Relaxed surfaces of Zr3Ca2O8 (P-1)

Miller indices refer to the conventional cell with roughly a = 6.3 Å, b = 7.5 Å, c = 8.1 Å, alpha = 78.7°, beta = 75.2°, gamma = 73.1°. A slab's termination, or an adsorbate's site, needn't be the most stable one. Unless it was free, the lattice is the bulk crystal's, which may come from another functional.

A (02-1) slab (16 Ca, 64 O and 24 Zr atoms), relaxed in r2SCAN with the first 44 atoms held:
104
Lattice="6.3122 0 0 -0.0276 18.1176 0 0 0 26.4704" pbc="T T F"
O 4.26 10.646 11.027
O 4.041 14.152 11.003
O 0.708 9.37 11.189
Zr 5.438 2.009 11.527
Ca 2.037 7.063 11.505
Zr 2.283 10.615 11.583
O 1.542 12.44 11.591
Ca 5.54 12.69 11.649
Zr 5.318 5.394 11.696
Zr 2.148 14.453 11.696
Ca 5.068 16.216 11.743
Zr 2.04 0.173 11.809
O 2.754 16.465 11.802
Ca 2.286 3.725 11.887
Zr 5.198 8.779 11.866
O 3.616 1.418 12.203
O 0.063 0.142 12.366
O 0.254 14.754 12.389
O 3.481 5.559 12.6
O 3.168 8.75 12.582
O 5.865 3.622 12.729
O 6.186 7.057 12.805
O 2.367 10.958 13.665
O 2.688 14.392 13.742
O 5.385 9.265 13.888
O 5.072 12.455 13.871
O 1.987 3.261 14.081
O 2.178 17.872 14.105
O 4.938 16.597 14.267
Zr 3.356 9.236 14.604
Ca 6.267 14.289 14.583
O 5.799 1.549 14.669
Ca 3.485 1.799 14.727
Zr 0.201 17.841 14.661
Zr 0.093 3.562 14.774
Ca 3.013 5.324 14.821
Zr 3.236 12.62 14.774
O 0.699 5.574 14.879
Zr 6.27 7.4 14.887
Zr 3.116 16.005 14.944
Ca 0.204 10.952 14.965
O 1.533 8.644 15.281
O 4.293 7.369 15.443
O 4.512 3.862 15.467
O 0.287 14.55 7.51
O 0.332 0.088 7.614
O 2.898 16.217 7.799
O 3.094 12.684 7.915
O 6.105 7.042 7.979
O 2.889 2.205 8.136
O 0.051 3.413 8.084
O 3.677 5.274 8.181
O 4.624 9.357 8.25
Zr 1.021 16.415 8.416
Ca 4.165 17.938 8.43
Ca 1.261 5.462 8.505
Zr 1.175 13.151 8.522
Zr 4.429 3.407 8.611
Zr 4.254 7.234 8.587
Ca 4.313 14.644 8.673
Zr 1.005 1.577 8.762
Ca 0.757 9.002 8.762
Zr 4.033 11.139 8.886
O 5.746 12.242 9.143
O 2.316 7.523 9.213
O 2.117 10.781 9.436
O 5.508 16.424 9.481
O 5.214 1.553 9.57
O 1.589 14.64 9.711
O 1.913 17.99 9.717
O 4.387 3.84 10.588
O 4.748 7.231 10.583
O 1.142 2.072 10.846
O 0.822 5.286 10.753
O 1.099 15.943 15.624
O 1.419 12.728 15.718
O 3.805 10.784 15.887
O 4.166 14.175 15.882
O 0.328 0.024 16.754
O 0.652 3.375 16.76
O 3.339 16.462 16.901
O 3.045 1.591 16.99
O 0.124 7.233 17.035
O 2.808 5.773 17.327
O 6.237 10.491 17.258
Zr 4.52 6.876 17.584
Ca 1.484 9.013 17.708
Zr 1.236 16.438 17.709
Ca 4.24 3.371 17.798
Zr 1.067 4.864 17.949
Zr 4.299 10.78 17.884
Zr 4.125 14.608 17.859
Ca 4.388 0.076 18.04
Ca 0.981 12.552 17.965
Zr 1.22 1.6 18.055
O 3.929 8.658 18.22
O 4.876 12.74 18.289
O 5.665 15.81 18.335
O 2.19 14.602 18.387
O 2.448 10.972 18.491
O 5.459 5.33 18.555
O 5.655 1.798 18.671
O 1.909 17.926 18.856
O 1.954 3.464 18.96

A (122) slab (16 Ca, 64 O and 24 Zr atoms), relaxed in r2SCAN with the first 44 atoms held:
104
Lattice="9.8966 0 0 4.3252 11.9076 0 0 0 27.2781" pbc="T T F"
O 6.671 9.021 11.423
O 1.589 0.117 11.534
O 11.054 3.801 11.629
O 8.589 1.834 11.787
Zr 13.745 11.878 11.943
Zr 8.99 3.819 11.95
Ca 2.779 2.257 12.146
Zr 5.393 4.774 12.146
Ca 8.006 7.291 12.145
Ca 4.687 8.111 12.09
Zr 7.555 10.728 12.146
Ca 6.099 1.437 12.201
Zr 11.692 5.729 12.341
Zr 11.263 9.578 12.349
O 12.093 7.714 12.504
O 9.629 5.747 12.662
O 9.196 9.431 12.757
O 4.115 0.527 12.868
O 3.501 4.859 13.091
O 6.13 6.433 13.072
O 11.752 11.432 13.084
O 6.221 3.376 13.483
O 4.505 11.732 13.795
O 8.87 3.677 14.194
O 4.597 8.675 14.206
O 7.225 10.249 14.187
O 2.286 2.674 14.41
O 11.426 5.677 14.521
O 10.994 9.361 14.616
O 8.529 7.394 14.774
Zr 9.36 5.531 14.93
Zr 8.931 9.38 14.937
Ca 3.622 0.944 15.132
Ca 10.199 1.764 15.077
Zr 3.171 4.381 15.132
Ca 12.616 7.817 15.133
Zr 5.333 10.335 15.132
Ca 6.039 6.997 15.188
Zr 6.878 3.231 15.335
Zr 11.633 11.289 15.328
O 7.709 1.367 15.491
O 9.569 11.308 15.649
O 4.812 3.084 15.744
O 4.056 6.087 15.855
O 9.121 9.412 8.113
O 9.874 5.327 8.182
O 11.854 11.006 8.238
O 6.763 3.602 8.51
O 3.235 4.608 8.484
O 6.084 6.468 8.524
O 5.401 10.331 8.555
O 3.24 8.118 8.744
Zr 4.162 6.317 8.974
Ca 10.385 7.542 8.953
Ca 4.689 2.777 9.05
Zr 7.867 5.176 9.096
Ca 7.141 8.691 9.067
Zr 13.346 10.098 9.12
Zr 9.96 10.858 9.11
Ca 7.936 1.763 9.174
O 2.111 2.093 9.2
Zr 11.169 4.268 9.317
Zr 1.753 0.162 9.496
O 9.586 0.229 9.794
O 5.948 0.899 9.784
O 9.213 3.611 9.863
O 8.437 7.018 9.892
O 7.903 11.177 10.008
O 11.577 5.988 10.266
O 10.712 9.584 10.418
O 4.461 6.16 10.885
O 4.668 3.095 11.215
O 7.332 4.763 11.169
O 13.263 9.997 11.257
O 7.359 5.112 16.021
O 1.733 0.106 16.063
O 13.29 10.345 16.109
O 6.265 8.948 16.393
O 9.911 5.525 16.86
O 9.046 9.121 17.012
O 2.823 3.932 17.27
O 12.185 8.091 17.386
O 11.41 11.497 17.415
O 10.35 2.302 17.494
O 6.711 2.972 17.484
Zr 4.648 3.039 17.782
Zr 9.454 10.841 17.961
O 4.29 1.108 18.078
Ca 8.361 1.438 18.104
Ca 1.712 0.424 18.228
Zr 10.663 4.25 18.168
Zr 7.276 5.01 18.159
Ca 3.585 6.418 18.211
Zr 12.756 9.932 18.182
Ca 10.238 7.566 18.325
Zr 6.564 8.792 18.304
O 7.486 6.991 18.534
O 5.326 4.778 18.723
O 4.642 8.641 18.754
O 7.491 10.501 18.794
O 13.86 11.506 18.768
O 8.769 4.102 19.04
O 10.749 9.781 19.096
O 11.502 5.696 19.165

A (01-1) slab (12 Ca, 48 O and 18 Zr atoms), relaxed in r2SCAN with the first 35 atoms held:
78
Lattice="6.3122 0 0 2.0545 11.3177 0 0 0 30.1212" pbc="T T F"
Zr 3.142 8.717 11.844
Ca 6.174 10.375 12.113
O 2.79 1.364 12.437
O 3.69 6.732 12.355
O 6.343 2.636 12.627
O 7.618 8.631 12.758
Zr 0.968 0.611 12.927
Zr 4.366 2.454 13.155
O 4.01 10.016 13.363
O 5.25 0.388 13.608
O 6.123 6.016 13.558
O 3.624 4.209 13.658
Ca 1.31 4.434 13.782
Zr 4.23 6.117 14.307
Ca 7.15 7.801 14.832
O 1.155 0.529 15.005
O 4.836 8.025 14.955
O 2.337 6.218 15.056
O 4.45 2.218 15.251
Zr 4.094 9.78 15.459
Zr 5.438 0.306 15.687
O 0.842 3.604 15.856
O 2.117 9.599 15.986
O 5.67 10.87 16.177
O 4.77 5.503 16.259
Ca 2.286 1.859 16.5
Zr 5.318 3.517 16.77
Ca 2.037 5.175 17.04
O 5.865 1.531 17.282
O 7.02 7.481 17.364
O 4.26 8.753 17.554
O 3.481 3.43 17.684
Zr 5.198 6.728 17.854
Zr 2.283 8.572 18.081
O 6.186 4.815 18.289
O 6.841 6.781 7.725
O 4.128 7.715 7.79
Zr 5.144 5.868 8.245
O 5.71 3.958 8.442
Zr 2.228 7.558 8.398
O 7.862 9.472 8.498
O 3.972 11.236 8.634
O 3.081 5.497 8.814
Ca 5.446 9.585 8.753
Zr 2.158 11.254 9.395
Ca 2.906 1.65 9.829
O 4.445 0.116 9.986
O 0.63 1.897 9.962
O 5.291 5.784 10.224
Zr 6.13 3.651 10.391
O 2.205 7.436 10.408
Zr 3.215 5.404 10.817
O 4.96 8.858 10.894
O 4.167 3.43 11.028
O 1.382 4.717 11.249
O 2.558 10.698 11.31
Ca 6.41 7.075 11.619
O 2.023 0.873 18.54
O 3.166 6.493 18.523
O 7.815 10.32 18.584
Ca 5.535 10.568 18.883
Zr 6.46 0.877 19.344
Ca 3.042 2.622 19.746
O 5.422 6.714 19.882
O 4.548 1.047 20.117
O 0.696 2.823 20.119
O 2.385 8.295 20.188
Zr 6.226 4.635 20.283
Zr 3.345 6.299 20.637
O 4.276 4.444 20.814
O 1.419 5.686 21.141
O 2.691 11.212 21.062
O 5.277 9.795 21.192
Ca 6.43 7.863 21.632
Zr 3.258 9.332 21.67
Ca 6.885 11.147 21.969
O 4.058 7.414 22.118
O 7.918 9.306 22.753

A (10-2) slab (16 Ca, 64 O and 24 Zr atoms), relaxed in r2SCAN:
104
Lattice="7.4867 0 0 -2.2064 15.8143 0 0 0 25.9399" pbc="T T F"
O 3.602 2.266 7.479
O 1.161 5.172 7.712
O 5.518 5.153 7.725
O 3.337 15.232 7.813
O 3.411 8.564 7.907
O 1.549 11.009 7.895
O -0.189 2.259 7.965
O -0.165 8.619 8.082
Ca 5.344 7.504 8.273
Zr 3.823 4.18 8.416
Ca 1.651 7.251 8.398
Zr 1.802 1.602 8.477
Zr -0.291 4.23 8.533
Ca 1.77 13.498 8.515
Zr 5.204 1.128 8.58
Ca 5.195 13.981 8.641
Zr 3.308 10.429 8.656
Zr -0.203 10.529 8.706
O 3.726 12.377 8.771
O -0.482 12.587 8.788
O 3.364 0.462 9.347
O 0.785 0.168 9.449
O 2.057 3.23 9.446
O 5.296 9.984 9.421
O 5.149 3.225 9.465
O 3.455 5.875 9.505
O -0.135 4.818 10.535
O 5.634 0.591 10.578
O 5.65 7.377 10.561
O 2.728 10.386 10.567
O 0.069 10.337 10.724
O 1.721 13.833 10.809
O 1.489 7.403 10.891
O 5.115 13.861 10.944
Ca -0.357 12.855 11.159
Zr 5.583 9.375 11.327
Ca 3.485 12.479 11.307
Zr 0.022 0.044 11.385
Zr 3.772 0.041 11.394
Zr 3.647 6.546 11.39
Ca 5.668 3.088 11.672
Ca 1.813 3.402 11.705
Zr -0.391 6.41 11.723
Zr 1.574 9.237 11.74
O 0.154 1.992 11.893
O 3.604 1.984 11.977
O 3.76 8.456 12.172
O -0.311 15.24 12.247
O 5.287 11.116 12.336
O 5.205 5.588 12.397
O -0.398 8.477 12.491
O 2.5 5.444 12.553
O 0.026 12.595 13.449
O 4.615 15.628 13.387
O 1.909 15.484 13.543
O 1.827 9.956 13.604
O -0.061 5.832 13.693
O 3.355 12.616 13.768
O 1.681 3.266 14.047
O 5.717 3.274 13.963
Ca 0.022 1.856 14.234
Zr 5.54 11.835 14.2
Zr 0.019 14.662 14.217
Ca 3.652 2.17 14.268
Zr 5.549 5.217 14.546
Zr 1.812 5.214 14.555
Ca 3.63 8.593 14.633
Zr 1.531 11.697 14.613
Zr 3.468 14.526 14.55
Ca -0.015 8.217 14.78
O 2 7.211 14.995
O -1.862 13.669 15.049
O 5.394 7.239 15.131
O -0.442 10.735 15.216
O 1.969 0.44 15.405
O 3.687 4.667 15.362
O 4.387 10.686 15.373
O 1.464 13.695 15.379
O 3.66 15.197 16.435
O -0.223 2.028 16.494
O 4.172 2.032 16.475
O 1.049 5.089 16.491
O 1.818 11.088 16.519
O 5.957 4.795 16.593
O 0.11 8.485 17.152
O 3.388 8.694 17.169
Zr -0.169 10.543 17.234
Ca 1.92 7.091 17.299
Zr 3.806 10.643 17.284
Zr 2.125 1.028 17.407
Zr 4.117 4.129 17.359
Ca 5.344 7.573 17.425
Zr 5.498 1.078 17.524
Zr 0.032 3.656 17.463
Ca 5.463 13.82 17.542
Ca 1.771 13.568 17.667
O -0.207 12.452 17.858
O 2.023 2.998 17.975
O 5.565 10.062 18.045
O 3.704 12.508 18.033
O 3.778 5.84 18.127
O 0.674 0.085 18.228
O 3.803 0.104 18.215
O 5.719 2.992 18.461
